Relaxed structures from a DFT study of the etch step (*Si)3SiF + F(g) → (*Si)2SiF2 + *Si• (F• breaking the Si-Si back bond) on Si(111), with one H on each top Si atom

They can include metastable forms and reference structures, such as a clean host or a free molecule. Learned potentials proposed many of the starting structures, and made any amorphous part.

A slab (F2H17Si54), relaxed in r2SCAN+rVV10 with the first 27 atoms held:
73
Lattice="11.531 0 0 -5.7655 9.9861 0 0 0 25" pbc="T T F"
H 1.922 1.11 6
H 5.765 1.11 6
H 9.609 1.11 6
H 0 4.438 6
H 3.844 4.438 6
H 7.687 4.438 6
H -1.922 7.767 6
H 1.922 7.767 6
H 5.766 7.767 6
Si 1.922 1.11 7.496
Si 5.765 1.11 7.496
Si 9.609 1.11 7.496
Si 0 4.438 7.496
Si 3.844 4.438 7.496
Si 7.687 4.438 7.496
Si -1.922 7.767 7.496
Si 1.922 7.767 7.496
Si 5.766 7.767 7.496
Si 0 0 8.28
Si 3.844 0 8.28
Si 7.687 0 8.28
Si -1.922 3.329 8.28
Si 1.922 3.329 8.28
Si 5.766 3.329 8.28
Si -3.844 6.657 8.28
Si 0 6.657 8.28
Si 3.844 6.657 8.28
Si 7.681 0.003 10.629
Si 1.926 3.324 10.62
Si 5.767 3.333 10.628
Si 9.607 3.328 10.625
Si -3.828 6.649 10.639
Si -0.003 6.654 10.638
Si 3.833 6.655 10.638
Si -1.914 9.984 10.629
Si 5.77 9.977 10.613
Si 0 2.221 11.391
Si 3.845 2.222 11.418
Si 7.685 2.224 11.42
Si 1.907 5.533 11.443
Si 5.762 5.555 11.416
Si -3.845 8.881 11.408
Si 0.001 8.872 11.434
Si 3.843 8.889 11.406
Si -1.906 5.534 11.458
Si 0.011 2.309 13.707
Si -3.854 8.916 13.746
Si 3.858 8.921 13.745
Si 3.855 2.208 13.77
Si 7.676 2.23 13.771
Si -1.932 5.535 13.822
Si 1.912 5.508 13.805
Si 5.766 5.577 13.765
Si 0 8.854 13.788
Si 5.77 1.093 14.54
Si 1.882 1.166 14.506
Si 9.638 1.19 14.511
Si 3.86 4.436 14.523
Si -1.963 7.792 14.538
Si 1.951 7.783 14.54
Si 5.763 7.808 14.524
Si 7.66 4.448 14.552
Si -0.03 4.833 15.02
H 5.768 1.106 16.034
H 1.865 1.151 16
H 9.655 1.17 16.005
H -0.102 3.718 16.006
H 7.639 4.438 16.046
H -2.012 7.841 16.027
H 2.012 7.832 16.027
H 5.763 7.809 16.018
F 3.884 4.425 16.138
F 0.043 6.047 16.131

A slab (F2H17Si54, net moment 1 μB), relaxed in r2SCAN+rVV10 with the first 27 atoms held:
73
Lattice="11.531 0 0 -5.7655 9.9861 0 0 0 25" pbc="T T F"
H 1.922 1.11 6
H 5.765 1.11 6
H 9.609 1.11 6
H 0 4.438 6
H 3.844 4.438 6
H 7.687 4.438 6
H -1.922 7.767 6
H 1.922 7.767 6
H 5.766 7.767 6
Si 1.922 1.11 7.496
Si 5.765 1.11 7.496
Si 9.609 1.11 7.496
Si 0 4.438 7.496
Si 3.844 4.438 7.496
Si 7.687 4.438 7.496
Si -1.922 7.767 7.496
Si 1.922 7.767 7.496
Si 5.766 7.767 7.496
Si 0 0 8.28
Si 3.844 0 8.28
Si 7.687 0 8.28
Si -1.922 3.329 8.28
Si 1.922 3.329 8.28
Si 5.766 3.329 8.28
Si -3.844 6.657 8.28
Si 0 6.657 8.28
Si 3.844 6.657 8.28
Si 7.693 0.004 10.629
Si 11.526 0.003 10.629
Si -1.922 3.335 10.63
Si 1.914 3.332 10.624
Si 5.774 3.332 10.624
Si 0.013 6.652 10.641
Si 3.844 6.659 10.64
Si 7.675 6.651 10.641
Si -1.922 9.971 10.608
Si -0.003 2.222 11.42
Si 3.844 2.218 11.355
Si 7.692 2.223 11.42
Si -1.921 5.554 11.421
Si -3.844 8.882 11.401
Si 0.002 8.883 11.401
Si 3.844 8.878 11.43
Si 1.941 5.536 11.453
Si 5.748 5.536 11.453
Si 3.845 2.189 13.664
Si -3.828 8.921 13.741
Si -0.012 8.921 13.74
Si -0.009 2.23 13.772
Si 7.698 2.232 13.772
Si -1.92 5.576 13.771
Si 1.896 5.551 13.819
Si 5.795 5.555 13.82
Si 3.844 8.869 13.783
Si 9.61 1.105 14.536
Si 1.937 1.157 14.514
Si 5.753 1.157 14.514
Si -1.92 7.805 14.519
Si 1.882 7.806 14.53
Si 5.807 7.808 14.531
Si -0.025 4.442 14.557
Si 7.716 4.443 14.558
Si 3.845 4.958 15.006
H 1.98 1.146 16.006
H 5.71 1.145 16.006
H 9.61 1.115 16.031
F 3.848 3.675 15.984
H -1.92 7.812 16.014
H 1.828 7.847 16.019
H 5.861 7.85 16.02
H -0.043 4.432 16.051
H 7.735 4.433 16.052
F 3.844 6.08 16.174

A slab (F2H17Si54, net moment 1 μB), relaxed in r2SCAN+rVV10 with the first 27 atoms held:
73
Lattice="11.531 0 0 -5.7655 9.9861 0 0 0 25" pbc="T T F"
H 1.922 1.11 6
H 5.765 1.11 6
H 9.609 1.11 6
H 0 4.438 6
H 3.844 4.438 6
H 7.687 4.438 6
H -1.922 7.767 6
H 1.922 7.767 6
H 5.766 7.767 6
Si 1.922 1.11 7.496
Si 5.765 1.11 7.496
Si 9.609 1.11 7.496
Si 0 4.438 7.496
Si 3.844 4.438 7.496
Si 7.687 4.438 7.496
Si -1.922 7.767 7.496
Si 1.922 7.767 7.496
Si 5.766 7.767 7.496
Si 0 0 8.28
Si 3.844 0 8.28
Si 7.687 0 8.28
Si -1.922 3.329 8.28
Si 1.922 3.329 8.28
Si 5.766 3.329 8.28
Si -3.844 6.657 8.28
Si 0 6.657 8.28
Si 3.844 6.657 8.28
Si 3.845 0.014 10.641
Si 7.693 0.002 10.629
Si 1.921 3.32 10.624
Si 5.767 3.328 10.64
Si 9.61 3.322 10.629
Si 7.676 6.65 10.641
Si -0.013 6.665 10.607
Si 3.851 6.663 10.624
Si -5.76 9.983 10.63
Si 0.002 2.214 11.42
Si 7.69 2.218 11.43
Si -1.916 5.543 11.401
Si 1.921 5.549 11.351
Si -3.837 8.873 11.421
Si 0.007 8.874 11.4
Si 3.849 8.877 11.42
Si 3.844 2.24 11.453
Si 5.748 5.537 11.453
Si -1.876 5.537 13.74
Si 1.887 5.568 13.66
Si 0.032 8.843 13.74
Si 0.007 2.204 13.772
Si 3.838 2.191 13.821
Si 7.682 2.222 13.783
Si 5.787 5.566 13.82
Si -3.819 8.862 13.772
Si 3.86 8.878 13.773
Si 5.783 1.052 14.53
Si 9.608 1.11 14.537
Si 0.047 4.425 14.514
Si 7.746 4.452 14.53
Si -1.887 7.747 14.519
Si 1.956 7.732 14.514
Si 1.914 1.084 14.558
Si 5.784 7.786 14.558
Si 4.305 4.172 15.007
H 5.793 0.984 16.019
H 9.616 1.106 16.031
H 0.062 4.47 16.006
H 7.809 4.478 16.019
F 3.189 4.818 15.976
H -1.88 7.743 16.014
H 1.924 7.696 16.005
H 1.895 1.074 16.052
H 5.784 7.807 16.052
F 5.273 3.613 16.178
